Relaxed structures from a DFT study of the gas-phase oxidative addition Ru(tmm)(CO)2 + SiH2Cl2 → RuH(SiHCl2)(tmm)(CO)2; tmm: trimethylenemethane

They can include metastable forms and fragments. Learned potentials proposed many of the starting structures.

The reactants' complex (6 C, 2 Cl, 8 H, 2 O, 1 Ru and 1 Si atoms, singlet), relaxed in ωB97X-D3(BJ):
20
pbc="F F F"
Ru 0.328 -0.492 0.059
C 0.294 -1.011 -2.007
H -0.69 -1.267 -2.413
H 1.107 -1.664 -2.339
C 0.593 0.388 -1.769
C -0.513 1.105 -1.205
H -0.337 2.117 -0.825
H -1.514 0.92 -1.607
C 1.856 0.582 -1.125
H 2.099 1.576 -0.736
H 2.709 -0.019 -1.452
C 1.463 -1.91 0.656
O 2.156 -2.777 0.934
C -1.303 -1.386 0.434
O -2.289 -1.967 0.517
Cl 0.694 0.994 2.06
Si -1.325 1.076 2.496
H -1.737 -0.255 2.961
H -2.045 1.59 1.325
Cl -1.545 2.4 4.034
